Relaxed crystal structures

Pd3Bi2S2 (I213), relaxed in r2SCAN:
{"group": "I2_13", "cell": {"a": 8.389}, "sites": [["Pd", "12b", 0.2814, 0, 0.25], ["Bi", "8a", 0.005, 0.005, 0.005], ["S", "8a", 0.2774, 0.2774, 0.2774]]}

Pd3Pb2S2 (R-3m), relaxed in r2SCAN:
{"group": "R-3m", "cell": {"a": 6.034, "c": 13.87}, "sites": [["Pd", "9d", 0.5, 0, 0.5], ["Pb", "3a", 0, 0, 0], ["Pb", "3b", 0, 0, 0.5], ["S", "6c", 0, 0, 0.2802]]}

Cs2Pd3S4 (Fmmm), relaxed in r2SCAN:
{"group": "Fmmm", "cell": {"a": 6.328, "b": 10.712, "c": 14.354}, "sites": [["Pd", "4b", 0, 0, 0.5], ["Pd", "8e", 0.25, 0.25, 0], ["S", "16m", 0, 0.3319, 0.1059], ["Cs", "8i", 0, 0, 0.1608]]}

CsPd3Bi5 (P6/mmm), relaxed in r2SCAN:
{"group": "P6/mmm", "cell": {"a": 5.841, "c": 9.544}, "sites": [["Cs", "1a", 0, 0, 0], ["Pd", "3g", 0.5, 0, 0.5], ["Bi", "1b", 0, 0, 0.5], ["Bi", "4h", "1/3", "2/3", 0.2623]]}

CsPd3Bi4Sb (P6mm), no spin, relaxed in r2SCAN:
{"group": "P6mm", "cell": {"a": 5.683, "c": 9.888}, "sites": [["Cs", "1a", 0, 0, 0], ["Pd", "3c", 0.5, 0, 0.491], ["Sb", "1a", 0, 0, 0.5558], ["Bi", "2b", "1/3", "2/3", 0.258], ["Bi", "2b", "1/3", "2/3", 0.7285]]}

CsPd3Bi5 (P6mm), relaxed in r2SCAN:
{"group": "P6mm", "cell": {"a": 5.776, "c": 9.802}, "sites": [["Cs", "1a", 0, 0, 0], ["Pd", "3c", 0.5, 0, 0.4818], ["Bi", "1a", 0, 0, 0.5609], ["Bi", "2b", "1/3", "2/3", 0.2515], ["Bi", "2b", "1/3", "2/3", 0.7177]]}

Cs2Pd3Bi7 (P6mm), relaxed in r2SCAN:
{"group": "P6mm", "cell": {"a": 5.655, "c": 15.647}, "sites": [["Cs", "1a", 0, 0, 0], ["Cs", "1a", 0, 0, 0.6537], ["Pd", "3c", 0.5, 0, 0.3194], ["Bi", "1a", 0, 0, 0.3682], ["Bi", "2b", "1/3", "2/3", 0.172], ["Bi", "2b", "1/3", "2/3", 0.4712], ["Bi", "2b", "1/3", "2/3", 0.826]]}

CsBi2 (P-3m1), no spin, relaxed in r2SCAN:
{"group": "P-3m1", "cell": {"a": 5.095, "c": 6.322}, "sites": [["Cs", "1a", 0, 0, 0], ["Bi", "2d", "1/3", "2/3", 0.4162]]}

CsBi2 (Fd-3m), no spin, relaxed in r2SCAN:
{"group": "Fd-3m", "origin": 2, "cell": {"a": 9.785}, "sites": [["Cs", "8b", 0.375, 0.375, 0.375], ["Bi", "16c", 0, 0, 0]]}
